Relaxed crystal structures

CsAlSe2 (C2/c), relaxed in r2SCAN+rVV10:
{"group": "C2/c", "cell": {"a": 11.013, "b": 11.013, "c": 16.768, "beta": 99.45}, "sites": [["Cs", "8f", 0.4627, 0.1872, 0.1027], ["Cs", "8f", 0.2134, 0.0621, 0.6023], ["Al", "8f", 0.3965, 0.1895, 0.829], ["Al", "8f", 0.1428, 0.0644, 0.3293], ["Se", "4e", 0, 0.9328, 0.25], ["Se", "4e", 0, 0.4422, 0.25], ["Se", "8f", 0.2089, 0.4372, 0.0856], ["Se", "8f", 0.2548, 0.1876, 0.2503], ["Se", "8f", 0.4583, 0.3125, 0.5817]]}
